Relaxed structures: AlSc on amorphous SiO2

The learned potential PET-MAD made the oxide and the electrode by melting and quenching. DFT then relaxed the atoms toward forces of 0.1 eV/Å.

A periodic stack of oxide and electrode (Al29O68Sc29Si34), relaxed in r2SCAN:
160
Lattice="10.5 0 0 0 10.5 0 0 0 26.1519" pbc="T T T"
Si 5.306 1.188 0.147
O 3.704 7.629 0.107
O 1.599 3.171 0.193
O 4.875 10.123 0.159
O 3.967 2.047 0.339
Si 2.114 7.332 0.329
O 6.3 7.949 0.371
O 1.665 5.777 0.492
O 8.752 9.076 0.579
O 8.307 3.231 0.691
Si 4.843 8.604 0.705
Si 2.704 2.562 1.178
Si 7.665 8.082 1.225
O 6.418 1.454 1.291
O 8.359 6.609 1.459
O 1.67 8.272 1.565
Si 7.774 2.164 1.838
O 1.996 1.356 1.979
O 8.864 1.003 2.195
O 3.207 3.673 2.24
O 4.643 8.641 2.32
O 7.219 8.518 2.724
Si 8.58 6.153 2.971
O 10.403 9.369 3.04
Si 1.427 8.749 3.109
O 7.389 2.888 3.252
O 9.556 4.824 3.285
Si 9.594 0.229 3.443
Si 5.771 8.8 3.461
Si 1.799 1.096 3.571
O 2.271 10.027 3.726
Si 3.464 3.542 3.834
O 7.226 5.968 3.865
O 9.563 7.078 3.947
O 0.247 1.223 4.014
O 1.867 7.429 3.973
O 5.945 10.309 4.008
O 4.945 3.016 4.112
O 2.54 2.298 4.376
O 3.221 5.031 4.425
Si 6.46 2.881 4.596
Si 10.045 5.663 4.623
O 8.545 10.421 4.628
O 5.427 7.896 4.746
Si 2.348 6.268 5.03
Si 7.037 0.065 5.199
O 0.913 5.481 5.388
Si 7.31 5.591 5.456
O 6.761 1.614 5.56
O 6.69 4.137 5.589
O 8.937 5.415 5.827
O 2.928 6.863 6.36
Si 5.708 8.104 6.403
O 6.805 9.435 6.36
O 6.729 6.639 6.561
Sc 9.958 4.993 7.716
Sc 3.534 7.385 8.146
Al 8.312 2.93 8.599
Sc 0.529 1.923 8.786
Sc 6.996 5.79 8.821
Al 1.891 4.822 9.083
Al 5.77 3.152 9.335
Al 3.245 2.662 9.386
Sc 8.206 9.147 9.398
Sc 4.603 0.118 9.829
Al 0.769 9.677 9.958
Al 5.57 7.91 10.27
Al 7.268 1.207 10.38
Al 9.976 4.124 10.356
Sc 0.302 6.855 10.39
Sc 4.349 5.381 10.805
Al 2.939 8.282 10.922
Al 2.223 0.979 11.265
Sc 7.491 3.789 11.549
Al 1.909 3.662 11.603
Sc 7.718 6.723 11.789
Sc 9.905 1.434 11.87
Al 9.469 8.919 11.855
Sc 4.745 2.494 11.975
Sc 6.749 9.758 12.35
Al 1.857 6.492 12.819
Al 4.114 0.064 13.08
Sc 10.115 4.371 13.184
Sc 1.44 9.368 13.237
Al 5.735 5.02 13.434
Sc 4.445 7.648 13.432
Al 7.523 1.852 13.61
Al 3.249 4.589 13.969
Sc 1.952 1.944 14.061
Al 9.082 9.973 14.211
Sc 9.963 7.192 14.44
Sc 7.029 7.244 14.81
Al 7.769 4.398 14.876
Sc 4.99 2.376 14.958
Sc 9.693 2.054 15.478
Al 0.787 4.518 15.65
Al 3.437 10.077 15.615
Sc 2.365 7.039 15.711
Sc 6.591 10.402 15.7
Al 0.587 9.591 15.976
Sc 5.285 5.173 16.396
Al 2.932 3.542 16.704
Al 4.976 8.128 16.675
Al 8.484 8.556 16.825
Al 7.178 2.556 16.862
Al 1.628 1.215 16.968
Sc 9.028 5.414 17.156
Sc 4.373 1.303 17.835
Al 0.228 7.684 17.781
Al 0.28 3.189 17.999
Sc 9.264 0.478 18.195
Sc 2.792 9.113 18.284
Sc 1.863 5.541 18.404
O 3.363 0.29 19.46
O 7.775 0.436 20.316
Si 4.549 8.521 20.417
O 9.823 9.272 20.447
O 4.712 4.589 20.514
O 2.979 2.549 20.632
O 5.558 2.129 20.707
Si 2.836 0.939 20.828
O 5.488 7.158 20.821
O 5.532 9.921 20.751
O 1.307 0.465 21.082
Si 6.327 0.767 21.116
Si 4.368 3.159 21.208
Si 8.501 9.822 21.287
Si 5.147 5.785 21.556
Si 0.291 9.89 21.662
O 3.638 8.601 21.854
O 7.51 8.732 21.925
O 3.675 0.638 22.213
O 9.48 0.074 22.387
O 6.367 5.113 22.47
O 6.955 1.044 22.622
O 3.839 5.898 22.558
O 0.89 8.792 22.667
O 4.111 3.35 22.806
Si 3.925 9.706 22.983
Si 6.793 8.551 23.401
O 5.46 9.507 23.559
Si 3.718 4.696 23.656
O 6.23 7.134 23.854
Si 7.335 1.559 24.125
O 8.21 2.924 24.149
Si 6.349 5.543 24.065
Si 1.297 9.044 24.226
O 2.787 9.704 24.173
O 2.243 4.665 24.321
O 8.12 8.733 24.306
O 4.956 4.952 24.704
O 5.911 1.683 24.883
O 0.071 9.866 24.928
O 7.594 5.179 25.034
O 8.243 0.619 25.086
O 1.386 7.689 25.076
Si 8.984 9.709 25.248
O 10.15 4.477 25.291
Si 8.604 3.934 25.378
Si 1.252 4.562 25.624

A periodic stack of oxide and electrode (Al29O68Sc29Si34), relaxed in r2SCAN:
160
Lattice="10.5 0 0 0 10.5 0 0 0 26.5383" pbc="T T T"
O 3.812 0.766 0.301
O 1.471 6.179 0.461
O 2.883 3.95 0.88
O 5.519 9.323 0.922
Si 6.867 8.487 1.141
O 8.111 9.51 1.308
O 10.247 8.028 1.444
Si 4.334 10.269 1.441
Si 0.684 6.744 1.773
O 3.093 9.28 1.764
O 10.319 0.166 2.11
Si 9.475 9.287 2.139
O 1.901 1.791 2.342
Si 2.72 3.224 2.352
O 10.293 5.528 2.401
O 6.696 7.567 2.472
O 4.956 0.597 2.677
Si 0.424 1.408 2.942
O 10.117 2.838 2.886
O 1.734 7.283 2.887
O 4.107 2.962 3.135
Si 2.898 8.374 3.091
O 1.837 4.207 3.294
Si 0.219 4.286 3.362
O 4.258 7.57 3.4
O 9.039 8.954 3.657
Si 5.798 7.821 3.814
Si 4.859 1.699 3.857
O 2.537 9.47 4.224
O 0.393 0.932 4.508
O 6.26 2.287 4.451
O 6.036 9.287 4.544
O 10.311 4.554 4.904
O 9.076 6.749 5.012
O 4.041 1.003 5.087
Si 9.2 8.34 5.131
O 6.205 7.027 5.187
O 7.698 4.385 5.364
Si 3.272 10.13 5.525
Si 9.038 5.266 5.657
O 0.093 8.963 5.684
Si 0.5 0.028 5.841
Si 6.93 2.993 5.762
Si 6.332 8.512 6.046
O 8.052 8.816 6.203
O 3.968 8.936 6.291
O 2.003 0.139 6.461
O 8.069 2.032 6.501
O 5.85 3.105 6.965
O 10.157 0.606 7.109
O 9.424 5.382 7.226
Si 9.638 2.242 7.266
Sc 0.76 4.336 7.666
Sc 4.365 8.275 8.103
Sc 4.207 3.044 8.227
Sc 7.557 9.133 8.362
Sc 7.076 2.149 8.535
Sc 1.44 0.772 8.82
Al 3.303 5.589 8.947
Al 4.428 0.425 9.224
Sc 8.594 5.516 9.164
Al 9.612 2.902 9.665
Al 6.306 7.135 9.848
Sc 1.075 7.059 9.922
Al 5.788 4.601 10.3
Al 8.501 0.551 10.493
Al 2.974 9.056 10.608
Sc 1.602 4.04 10.787
Al 8.676 8.018 10.817
Al 5.465 2.121 10.865
Al 0.395 9.465 11.269
Sc 6.019 9.628 11.255
Al 0.203 1.538 11.541
Al 3.971 6.62 11.458
Sc 3.086 1.107 11.918
Al 9.743 5.649 11.941
Sc 8.08 3.1 12.182
Sc 6.829 6.266 12.597
Sc 4.353 3.914 13.016
Al 5.855 1.251 13.265
Al 3.893 9.066 13.271
Sc 8.812 0.243 13.428
Sc 1.665 6.931 13.356
Al 9.104 7.902 13.673
Al 1.285 10.121 13.745
Sc 0.859 2.658 13.939
Al 6.489 9.031 14.134
Al 3.475 1.624 14.709
Al 6.711 4.256 14.678
Sc 9.619 5.314 14.865
Sc 4.465 6.668 14.931
Al 8.756 2.535 15.275
Al 2.501 4.48 15.3
Al 7.209 6.77 15.641
Al 0.406 8.254 15.649
Sc 2.91 9.408 16.03
Al 0.421 0.617 16.069
Sc 6.05 1.361 16.08
Sc 8.3 9.496 16.38
Al 4.841 4.111 16.609
Al 5.574 8.885 16.691
Sc 0.342 3.435 17.157
Al 9.289 6.945 17.293
Sc 1.749 6.305 17.378
Sc 3.05 1.834 17.492
Sc 7.72 4.293 17.537
Al 8.737 1.404 17.722
Sc 5.565 6.574 18.319
Sc 0.28 9.323 18.337
Sc 6.303 0.161 18.731
O 0.875 4.861 18.666
Si 0.985 1.939 19.454
O 2.794 1.968 19.691
O 8.935 4.579 19.826
O 4.622 6.268 20.044
Si 0.079 4.561 20.053
Si 7.716 5.744 20.107
O 0.678 0.41 20.202
O 5.202 1.019 20.393
O 0.327 8.407 20.54
O 0.557 3.095 20.589
Si 4.01 2.252 20.711
O 4.533 3.735 20.775
O 8.597 6.938 20.899
O 0.433 5.746 21.131
Si 5.051 5.244 21.199
O 6.688 5.188 21.312
Si 10.123 7.117 21.369
Si 0.463 9.835 21.394
Si 4.996 0.459 21.959
O 4.34 9.5 22.146
O 3.844 1.608 22.221
O 9.528 9.935 22.181
O 1.709 9.72 22.418
O 6.395 0.616 22.736
O 4.38 5.528 22.676
O 10.213 7.607 22.938
Si 3.065 9.212 23.153
Si 9.306 8.874 23.443
O 3.011 7.645 23.525
O 10.495 1.94 23.835
O 7.871 8.192 23.756
Si 4.03 6.437 23.968
Si 6.494 0.682 24.371
O 5.419 7.174 24.417
O 3.336 10.087 24.486
O 9.75 9.844 24.688
Si 9.574 0.973 24.846
O 7.96 1.256 24.784
O 5.183 1.536 24.819
Si 6.647 8.132 24.835
O 6.23 9.697 24.931
O 2.485 1.984 24.982
Si 0.947 2.455 25.112
O 3.318 5.563 25.181
Si 3.702 0.971 25.255
O 1.095 4.032 25.478
O 10.442 1.577 26.131
Si 2.231 4.94 26.257
O 7.12 7.643 26.311

A periodic stack of oxide and electrode (Al29O68Sc29Si34), relaxed in r2SCAN:
160
Lattice="10.5 0 0 0 10.5 0 0 0 26.4" pbc="T T T"
O 0.436 1.791 0.629
O 1.134 5.31 0.564
Si 0.15 6.586 0.835
Si 1.335 9.293 0.798
O 3.576 4.375 1.043
Si 3.734 2.757 1.124
O 1.067 7.814 1.346
O 5.908 8.553 1.38
O 5.134 2.261 1.785
O 9.46 6.481 1.927
Si 1.14 1.398 2.038
O 1.537 10.325 2.024
O 2.522 2.232 2.089
O 6.757 0.235 2.639
Si 6.425 9.13 2.802
Si 5.884 1.56 3.033
O 0.06 1.639 3.244
O 7.808 8.306 3.207
Si 8.968 7.136 3.329
O 6.847 2.669 3.768
O 5.151 9.065 3.852
O 4.8 1.081 4.14
O 8.299 5.861 4.087
O 10.318 7.508 4.182
O 9.983 3.749 4.57
Si 10.059 2.138 4.696
O 3.87 4.32 4.742
Si 4.313 10.155 4.793
O 2.657 10.386 4.889
Si 9.069 4.952 5.163
Si 7.168 2.81 5.356
O 1.98 6.129 5.374
O 8.556 1.811 5.46
Si 0.572 6.973 5.567
Si 3.494 5.638 5.731
O 0.576 1.456 5.763
O 7.798 4.236 5.947
O 4.549 6.799 5.897
Si 4.17 3.29 5.986
Si 2.068 0.84 6.092
O 5.72 2.771 6.092
O 9.984 5.847 6.12
O 3.173 2.054 6.228
O 4.672 9.862 6.327
O 0.758 8.18 6.561
O 3.788 4.522 7.059
Sc 5.342 8.092 7.22
O 2 0.204 7.589
Sc 8.954 1.421 7.81
Sc 7.533 4.955 8.222
Sc 4.11 0.233 8.333
Sc 1.075 8.777 8.382
Si 6.817 10.231 8.486
Al 0.932 3.933 8.897
Al 8.147 8.027 8.96
Sc 4.13 4.57 9.233
Al 6.524 2.31 9.375
Al 9.849 6.089 9.482
Al 3.636 7.969 9.514
Sc 1.128 1.125 9.639
Al 5.888 6.775 9.853
Sc 8.535 0.078 10.44
Sc 9.174 3.194 10.387
Al 5.596 9.714 10.71
Sc 1.868 6.088 10.77
Sc 4.165 1.917 11.149
Sc 10.313 8.474 11.415
Al 1.394 3.229 11.504
Sc 2.64 9.661 11.633
Al 7.552 7.873 11.715
Sc 6.612 4.833 11.781
Al 6.958 2.003 12.141
Al 9.726 5.528 12.062
Al 10.292 1.107 12.395
Al 3.621 4.489 12.437
Sc 4.733 7.5 12.593
Al 1.65 7.271 13.305
Al 4.965 0.189 13.464
Sc 7.917 10.26 13.643
Sc 2.31 1.458 13.729
Sc 8.609 3.53 14.019
Sc 1.108 4.516 14.056
Al 0.433 9.542 14.186
Sc 5.367 3.068 14.326
Sc 9.119 7.165 14.262
Al 6.454 5.854 14.641
Al 3.057 9.07 14.746
Sc 3.601 5.933 15.149
Al 10.112 1.339 15.24
Sc 5.848 8.715 15.73
Al 3.985 0.927 16.041
Al 1.004 7.284 16.012
Al 1.838 2.776 16.151
Al 9.95 5.087 16.325
Al 8.783 9.412 16.354
Al 7.302 4.138 16.581
Sc 6.886 1.258 16.783
Al 7.96 6.843 16.835
Al 4.372 3.495 17.012
Sc 1.305 10.184 17.174
Al 3.24 7.925 17.307
Sc 5.373 6.093 17.635
Sc 9.912 2.689 17.885
Sc 2.051 5.046 17.909
Al 2.591 2.032 18.492
Sc 4.515 10.317 18.563
Si 9.251 0.07 18.684
O 6.139 1.274 18.738
O 10.482 9.569 19.407
O 9.396 2.969 19.736
O 8.187 0.265 20.031
Si 6.708 0.874 20.19
O 0.194 7.068 20.493
O 5.592 10.116 20.455
Si 0.151 8.685 20.755
O 0.759 4.521 20.858
Si 10.054 3.378 21.093
O 6.442 1.818 21.53
Si 0.824 5.988 21.539
O 1.523 8.987 21.618
O 9.356 8.949 21.664
O 2.34 6.499 21.844
O 4.136 8.432 21.8
Si 5.343 9.469 21.943
O 0.216 2.157 21.972
O 8.96 4.076 22.112
Si 2.652 8.029 22.304
O 6.733 8.754 22.317
Si 8.267 8.976 22.812
O 4.981 0.207 22.933
Si 5.694 1.691 22.999
O 0.044 5.926 22.968
Si 0.665 2.253 23.522
O 4.674 2.867 23.472
Si 9.561 4.717 23.473
O 2.261 2.321 23.627
O 8.357 10.384 23.585
O 8.574 7.804 23.837
O 2.66 8.121 23.917
O 10.454 3.564 24.193
O 6.694 1.676 24.274
O 0.298 0.978 24.43
Si 3.419 2.97 24.517
O 8.44 5.294 24.485
Si 7.625 0.518 24.877
O 2.899 4.458 24.94
Si 8.512 6.809 25.071
O 4.931 8.326 25.282
Si 3.342 8.104 25.377
O 6.898 9.861 25.722
Si 10.236 0.832 25.925
O 8.669 1.184 25.904
O 9.913 6.94 25.854
O 3.682 2.223 25.967
O 7.235 7.201 25.982
O 3.161 6.709 26.155
Si 6.249 8.474 26.199
O 2.655 9.275 26.262
Si 2.666 5.205 26.374
O 0.026 9.799 26.374

A periodic stack of oxide and electrode (Al29O68Sc29Si34), relaxed in r2SCAN:
160
Lattice="10.5 0 0 0 10.5 0 0 0 25.8554" pbc="T T T"
Si 1.611 2.733 0.15
O 3.416 9.045 0.332
Si 7.547 4.348 0.582
O 6.268 5.338 0.555
O 0.218 3.152 0.881
Si 4.742 5.742 0.93
O 8.879 5.09 1.123
O 2.72 2.458 1.258
O 8.842 9.791 1.463
O 7.297 3.079 1.55
O 0.917 5.588 1.625
Si 10.245 4.465 1.709
O 4.603 7.126 1.771
Si 3.573 8.382 1.821
O 4.14 4.578 1.861
O 5.034 2.124 2.331
Si 3.739 3.092 2.329
O 2.126 7.852 2.307
O 9.967 7.603 2.427
Si 0.905 6.872 2.623
Si 9.361 9.048 2.8
O 4.095 9.542 2.795
Si 6.501 2.553 2.856
O 10.028 4.166 3.298
O 0.081 9.792 3.54
O 7.397 1.4 3.585
O 3.033 3.221 3.774
O 8.093 9.016 3.82
O 6.247 3.741 3.954
O 7.335 6.521 3.984
O 0.977 1.619 4.102
O 0.939 6.262 4.136
Si 4.467 9.759 4.359
Si 0.113 4.938 4.611
Si 7.067 8.041 4.57
O 5.041 0.71 4.717
O 5.582 8.578 4.656
Si 0.262 0.333 4.754
Si 1.971 2.665 4.853
Si 7.878 1.313 5.145
O 9.303 0.668 5.309
O 3.145 9.584 5.266
O 1.096 3.935 5.407
O 9.352 5.435 5.524
Si 7.855 5.995 5.45
Si 6.463 3.583 5.564
O 7.91 2.839 5.702
O 2.636 1.826 6.042
O 7.576 7.516 6.114
O 1 10.312 6.104
O 6.75 5.062 6.173
O 6.95 0.532 6.251
O 5.33 2.717 6.273
Si 5.253 1.027 6.445
Si 2.752 0.202 6.501
Sc 0.527 9.82 8.125
O 5.603 1.139 8.238
Sc 6.719 7.401 8.249
Sc 7.551 0.438 8.403
Sc 4.299 9.913 8.533
Sc 3.104 6.172 8.819
Al 10.019 1.7 9.483
Sc 8.402 4.023 9.524
Al 8.797 8.649 9.484
Al 5.749 5.144 9.826
Sc 5.206 2.215 9.913
Sc 2.174 1.302 10.144
Al 1.145 4.08 10.132
Al 2.202 8.795 10.104
Sc 0.272 6.783 10.242
Al 4.822 7.641 10.452
Al 7.811 1.573 10.988
Sc 7.81 6.503 11.324
Al 4.211 10.25 11.32
Sc 10.175 10.038 11.54
Sc 3.605 4.983 11.554
Sc 6.876 9.386 11.578
Sc 9.782 3.219 12.211
Sc 6.585 3.817 12.571
Al 1.11 5.418 12.808
Sc 2.609 7.908 12.757
Al 2.148 0.148 12.886
Al 5.465 6.916 12.945
Al 9.998 7.475 12.88
Sc 2.498 2.792 13.211
Al 8.054 0.805 13.539
Sc 5.072 0.605 13.924
Al 8.79 5.364 13.967
Al 10.466 1.493 14.347
Al 0.414 9.325 14.341
Sc 7.781 8.272 14.557
Al 4.921 3.337 14.766
Sc 3.221 5.63 14.774
Al 0.461 4.113 15.024
Al 4.588 8.187 15.107
Al 6.385 5.62 15.239
Al 2.365 0.799 15.456
Sc 7.921 2.943 15.639
Sc 0.139 6.962 15.875
Al 7.101 0.116 16.198
Al 2.727 3.23 16.362
Al 2.048 8.971 16.561
Si 5.432 1.889 16.819
Sc 9.89 10.075 16.784
Al 4.574 10.062 16.932
Al 0.198 2.233 16.962
Al 8.401 5.525 17.193
Al 3.073 6.708 17.4
Sc 5.038 4.454 17.51
Sc 6.114 7.536 17.516
Sc 1.013 4.818 18.096
Sc 2.347 0.92 18.436
O 7.106 5.903 18.636
Sc 0.996 8.26 18.994
Al 3.772 8.731 19.028
O 5.093 4.559 19.611
O 2.063 4.46 19.943
Si 6.616 5.01 19.91
Sc 3.507 5.9 19.974
O 1.69 1.765 20.129
O 7.625 3.749 20.14
O 10.252 3.642 20.472
O 8.996 1.384 20.741
Si 1.348 3.207 20.694
O 10.456 9.418 20.725
Si 8.832 3.015 20.919
O 8.623 7.362 21.165
O 6.441 5.941 21.252
Si 9.831 0.301 21.577
Si 9.626 8.429 21.812
Si 7.459 6.772 22.17
O 1.623 3.264 22.302
O 8.885 9.752 22.438
O 8.532 3.246 22.495
O 0.316 0.928 22.694
O 0.046 7.65 22.876
O 6.843 8.063 22.906
O 2.35 5.568 23.136
O 8.111 5.797 23.261
Si 1.406 4.282 23.506
Si 8.742 4.356 23.643
O 10.339 4.586 23.797
O 3.406 7.834 23.783
O 5.059 9.869 23.964
Si 0.575 0.484 24.246
Si 6.41 8.929 24.195
O 1.216 9.503 24.256
Si 2.775 6.484 24.404
Si 0.45 8.082 24.399
Si 4.227 8.751 24.831
O 7.948 3.839 24.948
O 2.025 3.874 24.942
O 7.482 9.77 25.006
O 9.71 0.471 25.107
O 1.55 1.441 25.05
O 1.37 6.962 25.085
O 5.616 7.926 25.217
O 9.628 8.313 25.29
O 3.808 5.852 25.455
Si 8.911 9.713 25.714

A periodic stack of oxide and electrode (Al29O68Sc29Si34), relaxed in r2SCAN:
160
Lattice="10.5 0 0 0 10.5 0 0 0 25.9307" pbc="T T T"
O 6.099 4.769 0.059
Si 0.911 0.499 0.173
Si 1.081 6.075 0.364
O 1.559 1.859 0.842
Si 0.634 3.209 0.882
O 4.972 8.401 0.936
O 7.716 9.964 0.917
O 1.245 4.666 1.165
O 1.103 9.777 1.215
Si 6.041 5.363 1.539
O 0.634 7.18 1.468
O 4.595 6.031 1.832
O 7.364 6.344 1.857
O 9.971 2.985 2.021
Si 4.349 7.601 2.175
Si 1.306 8.473 2.153
O 2.838 8.067 2.388
Si 7.899 10.352 2.469
O 9.468 0.096 2.767
O 7.113 1.225 2.93
O 6.433 4.442 2.863
Si 7.603 5.55 3.306
O 7.416 9.137 3.432
Si 9.83 3.439 3.568
O 9.006 4.83 3.632
O 5.094 7.943 3.56
O 0.671 8.847 3.611
Si 0.018 10.286 3.953
O 1.198 0.921 4.067
O 0.847 3.557 4.175
O 4.968 1.814 4.324
Si 6.516 8.11 4.285
Si 6.597 1.799 4.357
O 7.267 6.666 4.447
O 9.152 2.261 4.508
Si 1.368 2.257 4.993
O 6.948 3.205 5.117
O 9.738 10.383 5.402
O 6.941 0.649 5.508
O 2.824 2.425 5.577
Si 4.297 1.897 5.789
O 6.177 8.693 5.779
Si 9.46 1.419 5.909
O 0.428 2.068 6.322
Si 6.036 10.161 6.433
O 4.496 0.379 6.456
Si 6.497 3.898 6.573
O 5.02 2.95 6.808
O 8.685 1.727 7.258
Al 10.25 5.852 7.269
O 6.345 10.204 8.022
Sc 7.391 5.752 8.136
Sc 10.068 3.198 8.28
Sc 0.967 8.268 8.363
Sc 2.295 5.381 8.546
Sc 4.304 0.347 8.823
Sc 7.551 1.246 8.905
Sc 5.006 3.375 9.041
Al 3.617 8.201 9.42
Al 2.271 2.469 9.545
Al 5.121 6.077 9.905
Sc 9.741 6.285 9.894
Al 9.34 9.685 9.963
Sc 6.526 8.821 10.127
Al 7.892 3.84 10.411
Sc 1.551 10.166 10.552
Al 0.87 4.278 11.048
Al 1.877 6.994 10.977
Sc 9.913 1.88 11.122
Al 3.409 4.639 11.229
Al 5.814 1.476 11.268
Al 7.276 6.33 11.373
Al 4.207 9.82 11.524
Al 7.945 0.006 12.131
Sc 9.847 8.038 12.21
Sc 2.934 1.894 12.395
Sc 5.718 4.107 12.709
Sc 4.559 7.161 12.705
Al 9.186 5.02 12.789
Al 2.169 8.81 13.081
Al 7.166 8.174 13.331
Sc 0.125 0.194 13.485
Al 0.516 2.972 13.553
Sc 1.627 5.708 13.632
Sc 5.381 0.084 14.001
Sc 8.149 2.351 14.005
Al 8.378 9.907 14.928
Al 2.507 0.431 15.093
Al 7.123 5.333 15.061
Sc 9.506 7.309 15.166
Al 4.2 5.64 15.259
Al 3.378 8.253 15.327
Al 5.683 3.097 15.427
Al 9.975 4.474 15.48
Sc 2.748 3.166 15.642
Sc 6.163 8.084 16.077
Sc 10.34 1.566 16.214
Al 1.065 9.217 16.546
Al 7.048 0.79 16.587
Sc 1.564 6.208 16.848
Al 4.479 10.366 16.801
Sc 7.986 3.365 17.371
Al 7.962 6.443 17.407
Al 5.093 2.238 17.834
Sc 5.322 5.06 17.842
Sc 2.29 1.212 18.15
Si 0.257 3.51 18.201
Sc 3.379 8.26 18.424
O 0.911 5.093 18.527
Sc 9.303 9.065 18.474
O 7.369 5.133 18.69
O 9.267 3.602 19.197
O 1.333 2.819 19.318
Si 1.87 6.064 19.605
Si 8.178 4.517 20.017
O 9.305 7.932 20.069
O 3.06 8.877 20.222
O 2.374 0.923 20.366
O 3.046 5.157 20.401
Si 9.873 0.083 20.733
Si 1.399 2.198 20.817
O 7.066 3.706 20.846
O 0.846 6.422 20.854
O 8.862 5.553 20.992
Si 2.253 9.924 21.102
O 10.478 1.607 21.198
Si 9.811 6.873 21.172
O 0.672 9.646 21.32
Si 3.212 4.378 21.826
O 8.603 10.492 21.82
O 2.056 3.216 21.878
O 4.642 3.603 21.869
Si 6.209 3.278 22.159
O 6.608 1.725 22.442
O 2.959 10.229 22.525
O 9.62 7.193 22.768
Si 7.979 0.971 22.922
O 3.023 5.42 23.073
O 9.077 2.097 23.388
O 6.582 4.151 23.457
O 2.277 8.005 23.711
Si 2.693 9.576 23.959
Si 3.073 6.637 24.14
O 7.71 0.19 24.314
Si 9.303 6.926 24.337
O 4.607 7.056 24.451
O 8.096 5.863 24.61
O 1.598 10.481 24.736
O 4.075 9.611 24.798
Si 7.256 4.503 24.869
O 6.571 8.548 24.889
Si 9.337 2.341 24.954
O 9.068 8.39 25.047
O 0.049 6.202 25.073
O 0.061 3.341 25.294
Si 5.041 8.399 25.253
Si 7.842 9.428 25.31
O 8.04 3.194 25.469
O 2.529 6.265 25.618
O 9.864 0.957 25.727

A periodic stack of oxide and electrode (Al29O68Sc29Si34), relaxed in r2SCAN:
160
Lattice="10.5 0 0 0 10.5 0 0 0 24.6485" pbc="T T T"
Si 6.588 5.526 0.459
Si 3.748 6.484 0.623
Si 3.941 0.667 0.724
O 5.258 10.184 0.682
O 8.983 3.248 0.758
O 2.923 5.101 0.893
O 7.814 0.03 1.018
O 0.561 6.148 0.951
O 5.276 6.237 1.001
Si 0.201 7.732 1.012
O 2.697 10.204 1.08
O 9.096 7.784 1.215
O 0.887 3.489 1.542
Si 1.477 5.006 1.624
O 3.279 7.623 1.64
O 7.686 5.478 1.661
O 3.944 1.911 1.772
Si 9.934 2.894 2.051
Si 2.574 8.977 2.121
O 0.99 8.575 2.168
O 9.779 1.264 2.277
Si 8.343 6.819 2.287
Si 8.291 0.59 2.478
O 7.427 1.858 3.019
O 5.576 3.726 2.986
O 7.137 7.631 2.978
Si 4.261 2.728 3.111
O 1.599 5.421 3.181
O 9.478 6.546 3.397
O 3.374 9.492 3.43
O 9.618 3.613 3.464
O 8.121 9.957 3.649
O 3.033 3.414 3.871
Si 6.458 2.715 3.964
O 5.073 1.761 4.205
Si 7.308 8.642 4.223
Si 2.114 4.623 4.469
O 5.772 8.923 4.674
Si 4.165 9.261 4.829
Si 9.558 6.717 5.009
Si 9.756 3.585 5.159
O 8.34 7.877 5.334
O 0.931 3.911 5.364
O 0.561 7.118 5.443
O 6.828 3.141 5.462
O 9.077 5.2 5.52
O 2.771 5.632 5.526
O 3.205 8.187 5.628
O 4.073 0.03 5.832
Si 2.081 7.01 6.313
Sc 5.117 1.788 6.459
Sc 8.811 1.505 7.047
Sc 7.514 4.641 7.076
Sc 3.191 9.598 7.434
Sc 1.748 3.921 7.563
Sc 8.048 8.095 8.012
Al 5.521 6.797 8.149
Al 0.276 9.28 8.153
Al 6.469 0.149 8.325
Al 1.039 1.272 8.33
Al 4.688 4.279 8.351
Al 10.281 5.94 8.458
Sc 2.507 6.892 9.021
Al 9.681 3.313 9.088
Sc 3.825 1.669 9.463
Sc 6.918 2.748 9.48
Sc 8.942 0.22 9.975
Al 8.139 5.541 10.035
Sc 4.851 8.999 10.04
Al 2.065 9.842 10.179
Al 2.946 4.336 10.437
Sc 10.202 7.97 10.608
Al 7.43 8.219 10.917
Al 0.47 5.207 11.039
Sc 5.423 5.918 11.011
Sc 0.981 2.082 11.253
Al 6.41 0.612 11.495
Al 5.151 3.102 11.709
Sc 2.712 7.302 12.042
Sc 8.31 3.002 12.222
Sc 3.575 0.754 12.532
Al 1.032 9.771 12.68
Sc 8.714 9.71 13.142
Sc 7.837 6.281 13.151
Al 0.05 7.315 13.239
Sc 5.527 8.775 13.232
Sc 2.866 3.861 13.356
Al 10.493 4.518 13.588
Al 4.722 6.047 13.889
Al 5.938 3.731 14.203
Al 6.786 1.075 14.434
Sc 0.54 1.578 14.38
Al 3.04 9.719 14.84
Sc 2.186 6.73 15.011
Al 4.205 1.805 15.242
Sc 8.568 3.569 15.456
Al 7.421 8.593 15.49
Al 9.553 6.538 15.592
Al 0.379 9.149 15.617
Al 6.765 5.773 15.948
Al 4.867 7.657 16.022
Al 1.136 4.097 16.063
Sc 4.041 4.64 16.423
Sc 8.756 0.473 16.678
Sc 2.061 1.199 17.02
Sc 5.647 10.325 17.088
Al 2.743 8.796 17.31
Sc 0.983 6.522 17.707
O 7.199 0.927 18.101
O 9.304 1.918 18.965
O 1.654 2.04 19.205
Si 7.701 1.697 19.42
Si 6.412 8.821 19.379
O 4.346 2.747 19.632
O 6.164 7.191 19.562
O 6.936 3.115 19.666
Si 0.103 2.272 19.848
O 1.284 6.105 19.819
Si 2.922 2.363 20.28
O 10.453 3.826 20.345
Si 5.578 3.446 20.48
O 7.798 8.947 20.5
O 5.29 5.02 20.576
O 5.585 9.765 20.626
Si 1.178 4.741 20.844
O 7.606 0.989 20.88
Si 6.162 6.35 20.916
O 2.418 3.729 21.02
O 0.131 1.279 21.085
Si 1.559 7.078 21.192
O 3.113 7.4 21.199
O 3.157 1.13 21.266
Si 7.001 10.051 21.407
O 7.59 5.796 21.495
O 0.722 8.392 21.543
O 5.55 2.877 22.014
O 1.152 5.759 22.116
O 5.503 7.275 22.093
Si 4.042 7.831 22.46
Si 0.132 0.923 22.646
Si 3.092 0.359 22.685
O 9.132 7.53 22.681
O 3.797 9.41 22.718
Si 10.25 8.64 22.848
O 9.635 10.152 22.847
O 7.978 2.914 22.916
Si 8.374 6.147 22.872
O 1.531 0.259 23.046
O 6.891 10.023 23.066
O 10.408 2.322 23.433
Si 6.433 2.938 23.366
O 9.38 4.944 23.357
Si 9.232 3.386 23.809
O 3.539 7.008 23.761
O 3.715 1.257 23.876
O 7.286 6.461 24.007
O 0.563 8.376 24.22
O 6.13 4.193 24.329
O 6.281 1.706 24.36
Si 6.624 0.15 24.555
